Relaxed structures from a DFT study of the intrinsic stacking fault on (111) in a random diamond-cubic Si0.667Ge0.333 alloy

They can include metastable forms and reference structures, such as a clean host or a free molecule. Learned potentials proposed many of the starting structures, and made any amorphous part.

The alloy (Ge48Si96), relaxed in r2SCAN:
144
Lattice="11.6963 -6.7529 0 0 13.5058 0 1.9494 1.1255 19.1393" pbc="T T T"
Si 5.878 1.128 0.341
Si 3.917 11.253 0.342
Ge 7.79 -2.251 0.371
Ge 11.655 -2.225 0.385
Ge 1.989 1.09 0.402
Si 9.754 1.141 0.386
Ge 3.958 4.532 0.4
Si 7.811 4.472 0.416
Si 11.658 4.467 0.413
Si 1.945 7.863 0.393
Si 5.807 7.897 0.376
Si 9.721 7.904 0.368
Ge 5.877 1.158 2.744
Ge 3.863 11.231 2.737
Si 7.813 -2.281 2.771
Si 11.694 -2.236 2.774
Si 1.984 1.112 2.789
Si 9.76 1.158 2.755
Si 3.928 4.496 2.792
Si 7.808 4.494 2.787
Si 11.68 4.496 2.776
Si 1.931 7.9 2.76
Ge 5.821 7.871 2.782
Ge 9.717 7.87 2.758
Si 3.899 2.262 3.539
Si 1.918 12.385 3.538
Ge 11.721 -4.49 3.56
Ge 5.866 -1.147 3.557
Ge 9.746 -1.11 3.59
Si 7.842 2.266 3.572
Si 11.693 2.257 3.563
Ge 1.956 5.638 3.573
Si 5.859 5.594 3.581
Si 9.742 5.606 3.563
Si 3.848 8.988 3.587
Si 7.784 9.019 3.591
Ge 3.887 2.285 5.948
Si 9.738 5.654 5.939
Ge 11.687 -4.482 6.019
Ge 5.87 -1.178 6.009
Si 9.756 -1.122 6.014
Si 7.848 2.23 5.952
Si 11.684 2.213 5.951
Si 1.938 5.647 5.994
Si 5.819 5.624 5.954
Si 3.855 9.004 5.968
Si 7.818 9.015 5.968
Ge 1.965 12.382 5.951
Ge 7.792 4.501 6.733
Si 1.929 7.882 6.748
Si 7.853 -2.281 6.804
Si 11.703 -2.203 6.804
Si 1.958 1.131 6.767
Ge 5.883 1.14 6.797
Si 9.761 1.112 6.781
Si 3.881 4.546 6.753
Ge 11.66 4.477 6.782
Ge 5.842 7.891 6.77
Si 9.716 7.864 6.773
Si 3.891 11.216 6.786
Si 7.814 -2.259 9.184
Si 11.682 -2.219 9.182
Ge 1.974 1.1 9.171
Si 5.847 1.111 9.208
Si 9.769 1.104 9.169
Ge 3.872 4.492 9.17
Ge 7.831 4.514 9.187
Si 11.69 4.495 9.204
Ge 1.915 7.876 9.169
Si 5.876 7.915 9.19
Si 9.71 7.865 9.155
Si 3.899 11.271 9.161
Si 5.852 -1.138 9.921
Ge 11.66 -4.493 9.951
Si 9.746 -1.126 9.973
Si 3.926 2.229 9.994
Ge 7.817 2.216 10.003
Si 11.656 2.262 9.988
Si 1.914 5.619 9.997
Ge 5.846 5.671 10.016
Si 9.781 5.651 9.974
Ge 3.917 9.023 9.993
Si 7.809 9.011 9.983
Si 1.95 12.341 9.951
Si 9.751 -1.151 12.336
Ge 5.827 -1.119 12.318
Si 11.66 2.244 12.347
Ge 1.951 12.401 12.348
Ge 11.685 -4.491 12.396
Si 3.916 2.271 12.353
Si 7.815 2.282 12.394
Si 1.976 5.624 12.355
Si 5.841 5.637 12.412
Ge 9.735 5.628 12.377
Si 3.892 8.96 12.385
Si 7.815 8.986 12.354
Si 3.904 0.043 13.129
Ge 7.824 0.013 13.149
Si 1.977 3.396 13.115
Si 5.86 3.382 13.126
Si 9.71 -3.359 13.167
Ge 11.699 -0.016 13.168
Si 9.756 3.359 13.179
Si 3.893 6.743 13.171
Si 11.69 6.747 13.181
Si 7.767 6.768 13.169
Ge 1.932 10.094 13.177
Ge 5.846 10.093 13.176
Si 9.725 -3.339 15.531
Ge 3.932 -0.034 15.523
Ge 5.866 3.35 15.523
Ge 1.905 3.403 15.506
Si 9.8 3.362 15.543
Si 11.68 6.701 15.527
Si 3.888 6.811 15.537
Si 7.76 6.782 15.524
Ge 7.827 -0.012 15.594
Si 11.705 0.015 15.581
Si 1.94 10.116 15.578
Si 5.852 10.116 15.578
Si 11.649 -2.222 16.331
Ge 1.921 1.099 16.319
Ge 3.897 4.548 16.316
Ge 7.852 4.524 16.338
Si 5.836 7.887 16.347
Ge 9.739 7.886 16.297
Si 3.895 11.207 16.316
Si 7.788 -2.285 16.364
Si 5.863 1.11 16.368
Si 9.792 1.147 16.366
Si 11.709 4.49 16.36
Si 1.947 7.888 16.358
Si 7.778 -2.268 18.719
Si 11.68 -2.269 18.69
Si 5.901 1.106 18.719
Si 9.776 1.156 18.725
Ge 3.914 4.515 18.741
Si 7.847 4.493 18.739
Si 11.687 4.496 18.737
Si 1.945 7.917 18.725
Si 5.838 7.911 18.718
Ge 9.719 7.869 18.746
Ge 3.886 11.253 18.716
Ge 1.914 14.603 18.756

The alloy (Ge48Si96), relaxed in r2SCAN:
144
Lattice="11.6963 -6.7529 0 0 13.5058 0 -1.9494 1.1255 19.1392" pbc="T T T"
Si 3.917 -2.252 0.343
Si 5.878 1.127 0.333
Si 9.716 -5.603 0.373
Ge 7.786 -2.252 0.372
Ge 11.653 -2.223 0.378
Ge 1.993 1.087 0.406
Si 9.751 1.143 0.389
Ge 3.961 4.53 0.411
Si 7.811 4.471 0.412
Si 1.943 7.865 0.397
Si 5.808 7.898 0.368
Si -0.04 11.221 0.411
Ge 5.876 1.158 2.731
Ge 3.864 11.233 2.74
Si 7.807 -2.281 2.773
Si 1.99 1.106 2.795
Si 9.756 1.163 2.76
Si -0.002 4.519 2.763
Si 3.933 4.495 2.808
Si 7.809 4.494 2.781
Si 1.931 7.905 2.766
Ge 5.825 7.873 2.77
Ge 9.711 7.865 2.764
Si -0.017 11.249 2.772
Ge 0.027 2.262 3.536
Si 3.906 2.254 3.548
Si 1.916 12.378 3.547
Si 7.778 -4.486 3.602
Ge 5.865 -1.14 3.56
Ge 9.743 -1.11 3.579
Si 7.831 2.27 3.572
Ge 1.953 5.64 3.567
Si 5.872 5.602 3.578
Si 9.743 5.597 3.569
Si -0.005 9.015 3.569
Si 3.858 8.988 3.583
Si 5.865 5.672 5.95
Si 7.792 -4.496 5.987
Ge 5.868 -1.143 6.016
Si 9.74 -1.115 5.999
Ge 3.946 2.239 5.958
Si 7.81 2.229 5.955
Ge -0.032 2.279 5.983
Si 1.91 5.638 5.981
Si 9.759 5.633 5.951
Si -0.041 9.011 5.959
Si 3.915 9.003 5.961
Ge 1.94 12.32 5.964
Si 9.737 1.122 6.746
Ge 3.901 4.552 6.748
Si 9.716 7.86 6.738
Si 7.841 -2.269 6.803
Ge 1.95 1.114 6.812
Si 5.9 1.127 6.797
Si -0.017 4.543 6.769
Ge 7.799 4.499 6.778
Ge 1.938 7.901 6.784
Si 5.848 7.892 6.759
Si -0.046 11.231 6.77
Si 3.909 11.209 6.794
Si 5.816 7.872 9.147
Si 7.79 -2.233 9.181
Si 1.944 1.101 9.218
Si 5.878 1.105 9.176
Ge 9.717 1.121 9.168
Ge -0.027 4.492 9.181
Ge 3.934 4.522 9.196
Si 7.798 4.497 9.202
Ge 9.76 7.848 9.153
Si 1.976 7.919 9.2
Si 3.903 11.246 9.176
Si -0.006 11.273 9.151
Si 1.947 12.362 9.927
Si 5.847 -1.132 9.957
Si 9.711 -1.136 10.001
Si 0.019 2.223 9.988
Ge 3.918 2.216 9.997
Si 7.764 2.264 9.99
Si 9.748 5.59 9.953
Ge 1.946 5.674 10.023
Si 5.888 5.658 9.971
Ge 0.016 9.028 9.995
Si 3.912 9.012 9.982
Ge 7.762 9.008 9.961
Si 5.854 -1.155 12.324
Si 7.765 2.246 12.348
Si 0.013 2.268 12.35
Ge 9.751 5.65 12.35
Ge 1.926 12.382 12.323
Ge 7.789 -4.493 12.403
Si 9.773 -1.129 12.358
Si 3.916 2.283 12.388
Si 1.942 5.639 12.417
Ge 5.841 5.632 12.376
Si -0.007 8.962 12.386
Si 3.919 8.986 12.352
Si 9.776 -3.357 13.12
Si 0.007 0.042 13.133
Ge 3.928 0.011 13.141
Si 1.961 3.38 13.122
Ge 7.8 -0.016 13.165
Ge 9.733 3.343 13.18
Si 5.859 3.36 13.175
Si -0.005 6.745 13.173
Si 7.795 6.747 13.186
Si 3.871 6.768 13.169
Ge 1.95 10.09 13.179
Si 5.813 10.147 13.166
Si 5.826 -3.338 15.529
Ge 9.704 -3.349 15.511
Ge 1.966 3.349 15.519
Si 5.902 3.362 15.54
Si 7.784 6.7 15.53
Si -0.011 6.812 15.541
Si 3.862 6.782 15.524
Ge 0.033 13.472 15.526
Ge 3.931 -0.012 15.587
Si 7.806 0.014 15.579
Si 9.739 3.365 15.579
Si 1.954 10.114 15.58
Si 7.748 -2.222 16.332
Ge -0.001 4.547 16.321
Ge 3.952 4.524 16.335
Ge 5.839 7.886 16.294
Ge 9.718 7.853 16.325
Si -0.003 11.207 16.318
Si 1.965 1.109 16.364
Si 5.892 1.147 16.363
Si 9.742 1.137 16.359
Si 7.809 4.49 16.359
Si 1.936 7.885 16.352
Si 3.888 11.222 16.361
Si 7.777 -2.271 18.692
Si 2.002 1.105 18.714
Si 5.877 1.155 18.723
Si 9.739 1.168 18.726
Ge 0.016 4.514 18.746
Si 3.947 4.493 18.736
Si 7.787 4.496 18.734
Si 1.937 7.908 18.723
Ge 5.819 7.868 18.741
Si 3.876 11.239 18.715
Ge -0.013 11.255 18.718
Ge 9.71 7.852 18.761

The alloy (Ge48Si96), relaxed in r2SCAN:
144
Lattice="11.6963 -6.7529 0 0 13.5058 0 0 -2.251 19.1398" pbc="T T T"
Si 3.916 -2.256 0.349
Si 5.877 1.13 0.341
Si 9.717 -5.606 0.373
Ge 7.79 -2.255 0.368
Ge 11.656 -2.225 0.383
Ge 1.99 1.091 0.395
Si 9.754 1.142 0.39
Ge 3.96 4.533 0.41
Si 7.812 4.475 0.407
Si 11.653 4.468 0.412
Si 1.945 7.861 0.391
Si 5.808 7.894 0.371
Ge 3.863 -2.279 2.747
Ge 5.876 1.164 2.744
Ge 9.711 -5.643 2.765
Si 7.812 -2.287 2.766
Si 1.983 1.113 2.78
Si 9.762 1.163 2.76
Si -0.001 4.517 2.772
Si 3.931 4.5 2.806
Si 7.81 4.501 2.774
Si 11.675 4.499 2.774
Si 1.934 7.899 2.757
Ge 5.824 7.867 2.775
Si 1.915 -1.118 3.53
Ge 5.871 -1.146 3.547
Ge 0.022 2.259 3.546
Si 3.892 2.262 3.541
Si 7.779 -4.491 3.6
Ge 9.743 -1.111 3.579
Si 7.841 2.282 3.563
Ge 1.955 5.641 3.579
Si 5.871 5.596 3.587
Si 9.737 5.601 3.583
Si 0.006 9.013 3.562
Si 3.856 8.976 3.589
Ge 1.911 -1.126 5.94
Si 7.825 2.298 5.94
Si 0.022 9.013 5.948
Si 7.795 -4.513 5.984
Ge 11.676 -4.491 6
Ge 5.901 -1.164 5.994
Si 9.747 -1.143 5.997
Ge 3.869 2.257 5.95
Si 5.883 5.648 5.965
Si 9.73 5.624 5.974
Si 1.915 5.664 6
Si 3.894 8.948 5.97
Si 11.658 4.485 6.736
Si 9.715 -5.648 6.781
Ge 3.889 -2.299 6.796
Si 7.853 -2.296 6.805
Si 11.69 -2.217 6.771
Si 1.931 1.12 6.775
Ge 9.755 1.132 6.783
Ge 5.888 1.151 6.755
Si 7.795 4.511 6.767
Ge 3.899 4.56 6.792
Si 1.938 7.891 6.773
Si 5.857 7.874 6.767
Si 9.723 -5.61 9.165
Si 3.885 -2.279 9.208
Si 7.828 -2.284 9.183
Ge 11.667 -2.251 9.183
Ge 1.925 1.104 9.182
Ge 5.89 1.145 9.201
Si 9.749 1.125 9.206
Si 3.93 4.545 9.204
Si 7.766 4.494 9.151
Si 1.948 7.906 9.155
Si 5.853 7.877 9.161
Ge 0.011 11.227 9.151
Si 3.9 8.988 9.932
Si 7.792 -4.513 9.968
Si 11.655 -4.518 9.986
Si 1.966 -1.159 9.993
Ge 5.864 -1.166 9.99
Si 9.711 -1.111 9.993
Ge 3.897 2.295 10.017
Si 7.84 2.282 9.978
Si 5.864 5.643 9.978
Ge 9.71 5.634 9.958
Ge 1.97 5.658 9.997
Si 0.003 8.971 9.956
Si 7.8 -4.533 12.332
Si 0.022 2.245 12.347
Ge 3.878 9.008 12.327
Si 1.963 -1.111 12.353
Si 5.863 -1.096 12.384
Si 9.711 -1.128 12.351
Si 3.891 2.262 12.412
Ge 7.79 2.256 12.38
Si 1.944 5.59 12.387
Si 5.869 5.615 12.351
Ge 9.738 5.638 12.401
Ge 0.005 9.028 12.353
Ge 5.877 -3.363 13.147
Si 0.029 0.021 13.118
Si 3.909 0.004 13.121
Si 1.957 10.172 13.137
Ge 9.748 -3.392 13.164
Si 7.804 -0.016 13.176
Ge 11.681 -0.031 13.18
Si 1.942 3.369 13.163
Si 5.819 3.395 13.164
Si 9.744 3.373 13.186
Ge 3.9 6.717 13.181
Si 7.763 6.772 13.171
Ge 11.653 -6.725 15.508
Ge 3.916 -0.028 15.519
Si 7.849 -0.014 15.541
Si 9.733 3.325 15.529
Si 1.937 3.436 15.532
Si 5.811 3.407 15.52
Si 7.777 6.792 15.533
Ge 1.983 10.096 15.53
Ge 5.88 -3.388 15.593
Si 9.755 -3.362 15.579
Si 11.688 -0.012 15.581
Si 3.903 6.74 15.582
Si 9.701 -5.6 16.333
Ge 5.9 1.148 16.336
Ge 1.95 1.172 16.316
Si 3.886 4.508 16.346
Ge 7.789 4.509 16.293
Ge 11.667 4.476 16.322
Si 1.946 7.83 16.321
Si 3.915 -2.268 16.37
Si 7.842 -2.23 16.368
Si 11.692 -2.242 16.357
Si 9.758 1.112 16.358
Si 5.838 7.844 16.365
Si 9.732 -5.65 18.692
Si 3.953 -2.274 18.721
Si 7.826 -2.223 18.729
Si 11.69 -2.213 18.724
Ge 1.967 1.139 18.741
Si 5.896 1.117 18.738
Si 9.736 1.117 18.733
Si 3.888 4.531 18.717
Ge 7.769 4.492 18.739
Ge 1.935 7.877 18.721
Si 5.827 7.859 18.719
Ge 11.659 4.473 18.758

The alloy (Ge48Si96), relaxed in r2SCAN:
144
Lattice="11.6963 -6.7529 0 0 13.5058 0 -1.9494 1.1255 19.1392" pbc="T T T"
Si 5.875 1.129 0.341
Si 9.715 -5.603 0.38
Ge 7.788 -2.253 0.375
Si 3.917 -2.25 0.35
Ge 11.653 -2.223 0.388
Ge 1.988 1.087 0.407
Si 9.757 1.142 0.392
Ge 3.962 4.531 0.411
Si 7.811 4.469 0.417
Si 1.947 7.863 0.398
Si 5.807 7.899 0.38
Si -0.042 11.22 0.418
Ge 5.872 1.161 2.743
Ge 3.863 11.235 2.748
Si 7.809 -2.282 2.775
Si 1.978 1.109 2.794
Si 9.765 1.159 2.762
Si -0.004 4.521 2.776
Si 3.933 4.497 2.805
Si 7.808 4.49 2.788
Si 1.936 7.901 2.766
Ge 5.824 7.874 2.784
Ge 9.707 7.867 2.771
Si -0.021 11.249 2.78
Ge 0.018 2.264 3.545
Si 3.892 2.258 3.542
Si 1.912 12.381 3.543
Si 7.778 -4.485 3.609
Ge 5.869 -1.139 3.554
Ge 9.74 -1.11 3.584
Si 7.841 2.262 3.568
Ge 1.959 5.637 3.572
Si 5.87 5.599 3.579
Si 9.737 5.6 3.572
Si 0.007 9.012 3.57
Si 3.855 8.989 3.586
Si 7.83 2.215 5.928
Ge 3.876 2.28 5.933
Si 9.73 5.645 5.934
Si 5.89 5.659 5.931
Si 0.028 8.975 5.941
Si 3.892 9.024 5.946
Ge 1.902 12.34 5.941
Si 7.79 -4.494 5.977
Ge 5.893 -1.146 5.988
Si 9.747 -1.12 5.989
Ge -0.024 2.267 5.981
Si 1.928 5.629 5.973
Ge 5.9 3.397 6.716
Si -0.006 6.746 6.722
Si 7.808 6.767 6.739
Si -0.044 13.497 6.732
Si 9.708 -3.349 6.778
Ge 3.888 -0.008 6.789
Si 7.839 0.013 6.789
Si 1.932 3.412 6.751
Ge 9.764 3.374 6.752
Ge 3.907 6.757 6.755
Si 1.948 10.08 6.763
Si 5.838 10.092 6.766
Si 7.794 6.734 9.125
Ge -0.031 6.756 9.135
Si 1.98 10.126 9.146
Si 5.823 10.135 9.145
Ge -0.018 13.492 9.142
Si 9.743 -3.357 9.159
Si 3.91 -0.044 9.196
Si 7.797 0 9.174
Ge 1.928 3.365 9.155
Ge 5.889 3.389 9.169
Si 9.722 3.388 9.176
Si 3.938 6.785 9.178
Si 5.861 -1.143 9.949
Si 9.704 5.615 9.934
Ge 7.784 8.996 9.935
Si 1.966 12.354 9.921
Si 9.72 -1.135 9.972
Ge 3.912 2.213 9.993
Si 7.829 2.23 9.98
Si -0.042 2.26 9.964
Ge 1.979 5.658 9.998
Si 5.861 5.66 9.95
Ge 0 9.049 9.979
Si 3.909 9.016 9.967
Si 5.858 -1.157 12.333
Si 0.007 2.275 12.346
Ge 9.737 5.652 12.349
Ge 1.926 12.386 12.33
Ge 7.791 -4.493 12.399
Si 9.777 -1.132 12.354
Si 7.775 2.24 12.354
Si 3.91 2.284 12.397
Si 1.946 5.638 12.412
Ge 5.837 5.629 12.373
Si -0.005 8.963 12.387
Si 3.913 8.99 12.355
Si 9.774 -3.355 13.129
Si -0.001 0.046 13.129
Si 1.955 3.383 13.129
Ge 3.929 0.013 13.153
Ge 7.805 -0.021 13.177
Ge 9.736 3.345 13.189
Si 5.861 3.356 13.174
Si -0.002 6.743 13.172
Si 7.786 6.749 13.192
Si 3.869 6.77 13.172
Ge 1.946 10.093 13.189
Si 5.813 10.145 13.171
Si 5.828 -3.342 15.535
Ge 9.702 -3.349 15.518
Ge 1.963 3.35 15.525
Si 5.904 3.361 15.54
Si 7.779 6.701 15.535
Si -0.008 6.81 15.54
Si 3.863 6.782 15.527
Ge 0.03 13.474 15.525
Ge 3.932 -0.012 15.598
Si 7.808 0.012 15.589
Si 9.741 3.367 15.588
Si 1.953 10.115 15.589
Si 7.75 -2.225 16.341
Ge -0.001 4.548 16.327
Ge 3.954 4.522 16.335
Ge 5.838 7.885 16.305
Ge 9.716 7.852 16.328
Si -0.002 11.21 16.325
Si 1.964 1.109 16.367
Si 5.895 1.147 16.371
Si 9.747 1.136 16.361
Si 7.81 4.489 16.363
Si 1.939 7.884 16.354
Si 3.89 11.22 16.367
Si 7.779 -2.272 18.698
Si 2.001 1.105 18.718
Si 5.878 1.155 18.732
Si 9.745 1.165 18.728
Si 3.948 4.492 18.737
Si 7.788 4.494 18.738
Si 1.941 7.909 18.725
Si 3.878 11.238 18.722
Ge -0.012 11.256 18.726
Ge 0.016 4.514 18.752
Ge 9.708 7.85 18.765
Ge 5.819 7.867 18.752

The alloy (Ge48Si96), relaxed in r2SCAN:
144
Lattice="11.6963 -6.7529 0 0 13.5058 0 0 -2.251 19.139" pbc="T T T"
Si 5.876 1.128 0.344
Si 9.715 -5.604 0.378
Si 3.917 -2.252 0.353
Ge 7.789 -2.254 0.377
Ge 11.655 -2.225 0.386
Ge 1.988 1.088 0.407
Si 9.757 1.14 0.393
Ge 3.962 4.531 0.411
Si 7.813 4.469 0.418
Si 11.652 4.467 0.417
Si 1.949 7.861 0.397
Si 5.807 7.898 0.38
Ge 5.873 1.159 2.746
Ge 9.708 -5.642 2.768
Ge 3.863 -2.274 2.75
Si 7.81 -2.283 2.777
Si 11.695 -2.235 2.773
Si 1.978 1.11 2.794
Si 9.766 1.156 2.763
Si 3.933 4.496 2.806
Si 7.811 4.49 2.788
Si 11.673 4.494 2.78
Si 1.939 7.898 2.765
Ge 5.824 7.872 2.785
Si 1.91 -1.124 3.537
Ge 0.016 2.263 3.547
Si 3.893 2.258 3.542
Si 7.78 -4.486 3.603
Ge 5.867 -1.142 3.559
Ge 9.744 -1.113 3.584
Si 7.841 2.263 3.566
Ge 1.958 5.636 3.573
Si 5.872 5.598 3.579
Si 9.738 5.602 3.579
Si 0.009 9.009 3.563
Si 3.857 8.988 3.593
Ge 1.899 -1.163 5.932
Si 7.828 2.218 5.924
Ge 3.876 2.281 5.933
Si 9.73 5.649 5.946
Si 5.891 5.658 5.93
Si 0.03 8.972 5.931
Si 7.791 -4.495 5.968
Ge 11.669 -4.487 5.984
Ge 5.891 -1.147 5.995
Si 9.751 -1.124 5.989
Si 1.925 5.628 5.974
Si 3.894 9.023 5.956
Si 11.657 -6.761 6.741
Si 11.691 -0.005 6.73
Si 1.93 3.41 6.747
Ge 5.899 3.398 6.724
Ge 9.769 3.37 6.74
Si 7.803 6.772 6.745
Si 5.847 -3.418 6.771
Si 9.702 -3.353 6.785
Ge 3.88 -0.008 6.787
Si 7.843 0.015 6.774
Ge 3.908 6.749 6.754
Si 1.943 10.087 6.756
Ge 11.665 0.026 9.148
Ge 1.922 3.375 9.149
Si 7.772 6.775 9.132
Si 1.955 10.122 9.139
Si 5.851 -3.413 9.153
Si 9.714 -3.372 9.172
Ge 0.01 0.006 9.153
Si 3.88 -0.034 9.192
Si 7.822 0.012 9.15
Si 9.753 3.349 9.16
Ge 5.893 3.394 9.181
Si 3.936 6.77 9.176
Ge 9.702 5.607 9.948
Si 0.005 9.044 9.937
Si 3.899 9.005 9.916
Si 7.789 -4.513 9.953
Si 11.654 -4.48 9.971
Si 1.963 -1.156 9.964
Ge 5.866 -1.138 9.955
Si 9.716 -1.136 9.966
Ge 3.899 2.219 10.001
Si 7.842 2.227 9.96
Ge 1.974 5.66 9.991
Si 5.865 5.669 9.978
Si 7.799 -4.532 12.335
Si 1.963 -1.11 12.347
Si 9.714 -1.132 12.344
Ge 3.876 9.018 12.328
Si 5.864 -1.093 12.374
Ge 7.792 2.241 12.379
Si 0.024 2.25 12.351
Si 3.892 2.254 12.414
Si 1.946 5.586 12.394
Si 5.867 5.619 12.361
Ge 9.733 5.637 12.407
Ge 0.003 9.037 12.352
Si 0.029 0.022 13.118
Si 3.91 0 13.13
Si 1.955 10.177 13.145
Ge 5.877 -3.357 13.152
Ge 9.748 -3.393 13.174
Si 7.806 -0.026 13.182
Ge 11.681 -0.03 13.179
Si 1.945 3.365 13.173
Si 5.82 3.39 13.163
Si 9.739 3.371 13.192
Ge 3.897 6.723 13.189
Si 7.761 6.773 13.181
Ge 11.653 -6.724 15.51
Ge 3.917 -0.03 15.525
Si 7.85 -0.018 15.545
Si 9.729 3.324 15.535
Si 1.941 3.434 15.54
Si 5.812 3.405 15.521
Si 7.776 6.791 15.541
Ge 1.981 10.098 15.537
Ge 5.879 -3.384 15.597
Si 9.755 -3.361 15.587
Si 11.688 -0.01 15.581
Si 3.902 6.743 15.589
Si 9.701 -5.598 16.338
Ge 5.902 1.148 16.338
Ge 1.95 1.171 16.322
Si 3.888 4.51 16.349
Ge 7.787 4.509 16.302
Ge 11.665 4.478 16.327
Si 1.945 7.833 16.327
Si 3.913 -2.266 16.375
Si 7.843 -2.229 16.375
Si 11.695 -2.239 16.359
Si 9.757 1.113 16.361
Si 5.838 7.848 16.369
Si 9.73 -5.647 18.697
Si 3.951 -2.271 18.724
Si 7.827 -2.222 18.734
Si 11.693 -2.21 18.727
Ge 1.967 1.138 18.748
Si 5.898 1.117 18.74
Si 9.736 1.117 18.737
Si 3.891 4.533 18.721
Ge 7.767 4.491 18.75
Ge 1.935 7.879 18.727
Si 5.826 7.863 18.724
Ge 11.657 4.475 18.763

The alloy (Ge48Si96), relaxed in r2SCAN:
144
Lattice="11.6963 -6.7529 0 0 13.5058 0 1.9494 1.1255 19.139" pbc="T T T"
Si 5.877 1.128 0.344
Ge 7.789 -2.253 0.376
Ge 11.654 -2.225 0.385
Ge 1.986 1.087 0.405
Si 9.757 1.142 0.393
Ge 3.964 4.534 0.412
Si 7.812 4.469 0.419
Si 11.654 4.467 0.417
Si 1.949 7.863 0.399
Si 5.808 7.898 0.382
Si 9.717 7.903 0.376
Si 3.917 11.255 0.352
Ge 5.876 1.16 2.746
Ge 3.865 11.234 2.749
Si 7.811 -2.281 2.776
Si 11.694 -2.235 2.772
Si 1.977 1.109 2.792
Si 9.766 1.16 2.763
Si 3.935 4.5 2.807
Si 7.809 4.491 2.789
Si 11.676 4.495 2.779
Si 1.94 7.901 2.766
Ge 5.824 7.873 2.787
Ge 9.712 7.868 2.768
Si 3.892 2.259 3.534
Si 1.912 12.381 3.539
Ge 11.716 -4.488 3.555
Ge 5.868 -1.141 3.558
Ge 9.745 -1.109 3.584
Si 7.842 2.264 3.573
Si 11.705 2.257 3.566
Ge 1.956 5.637 3.568
Si 5.873 5.6 3.588
Si 9.736 5.602 3.57
Si 3.856 8.99 3.595
Si 7.78 9.019 3.599
Si 7.83 2.217 5.935
Si 11.725 2.219 5.935
Ge 3.875 2.283 5.92
Si 9.728 5.648 5.931
Si 5.892 5.659 5.944
Ge 1.901 12.34 5.934
Ge 11.673 -4.485 5.995
Ge 5.891 -1.148 5.993
Si 9.751 -1.119 5.989
Si 1.923 5.629 5.967
Si 3.89 9.024 5.959
Si 7.79 9.009 5.962
Si 11.695 -0.005 6.737
Ge 5.894 3.393 6.722
Ge 9.773 3.377 6.744
Si 11.652 6.737 6.729
Si 7.811 6.773 6.749
Si 9.697 -3.35 6.77
Ge 3.881 -0.002 6.78
Si 7.842 0.011 6.78
Si 1.938 3.417 6.754
Ge 3.9 6.751 6.751
Si 1.939 10.084 6.765
Si 5.847 10.086 6.77
Si 9.696 -3.357 9.148
Ge 11.683 6.712 9.135
Si 7.818 6.776 9.14
Si 1.929 10.137 9.149
Si 3.899 -0.017 9.188
Si 7.808 -0.029 9.159
Ge 11.692 0.014 9.162
Ge 1.979 3.399 9.162
Ge 5.844 3.355 9.175
Si 9.771 3.39 9.165
Si 3.884 6.759 9.167
Si 5.866 10.122 9.151
Ge 11.653 -4.487 9.946
Si 5.856 -1.139 9.906
Si 9.713 5.612 9.947
Si 1.966 12.361 9.933
Si 9.727 -1.145 9.965
Si 3.899 2.209 9.985
Ge 7.849 2.224 9.987
Si 11.696 2.292 9.969
Si 1.977 5.657 9.986
Ge 5.851 5.665 9.987
Ge 3.892 9.015 9.969
Si 7.796 9.005 9.96
Si 9.751 -1.156 12.342
Ge 5.831 -1.117 12.321
Si 11.668 2.252 12.347
Ge 1.948 12.402 12.348
Ge 11.685 -4.488 12.404
Si 3.914 2.269 12.361
Si 7.818 2.281 12.395
Si 1.987 5.629 12.362
Si 5.844 5.639 12.406
Ge 9.723 5.62 12.37
Si 3.891 8.961 12.382
Si 7.811 8.985 12.35
Si 3.904 0.041 13.138
Si 1.979 3.4 13.125
Si 5.862 3.383 13.127
Si 9.706 -3.361 13.175
Ge 7.828 0.014 13.16
Ge 11.703 -0.013 13.168
Si 9.758 3.356 13.186
Si 3.901 6.746 13.181
Si 11.682 6.745 13.175
Si 7.764 6.768 13.174
Ge 1.938 10.097 13.188
Ge 5.844 10.094 13.179
Si 9.722 -3.342 15.537
Ge 3.93 -0.035 15.531
Ge 1.905 3.405 15.514
Ge 5.866 3.35 15.524
Si 9.801 3.361 15.548
Si 11.675 6.698 15.523
Si 3.893 6.812 15.546
Si 7.76 6.782 15.528
Ge 7.827 -0.01 15.603
Si 11.706 0.016 15.583
Si 1.943 10.118 15.587
Si 5.85 10.116 15.583
Si 11.646 -2.223 16.334
Ge 1.915 1.097 16.32
Ge 3.898 4.547 16.325
Ge 7.851 4.523 16.341
Ge 9.736 7.883 16.303
Si 3.895 11.207 16.327
Si 7.785 -2.286 16.369
Si 5.86 1.111 16.372
Si 9.793 1.146 16.373
Si 11.708 4.489 16.362
Si 1.948 7.888 16.362
Si 5.837 7.887 16.354
Si 7.775 -2.269 18.724
Si 11.677 -2.271 18.693
Si 5.899 1.106 18.723
Si 9.777 1.154 18.733
Si 7.846 4.492 18.741
Si 11.686 4.494 18.738
Si 1.946 7.918 18.729
Si 5.84 7.91 18.724
Ge 3.886 11.254 18.727
Ge 3.917 4.514 18.751
Ge 13.604 7.849 18.758
Ge 9.717 7.866 18.752
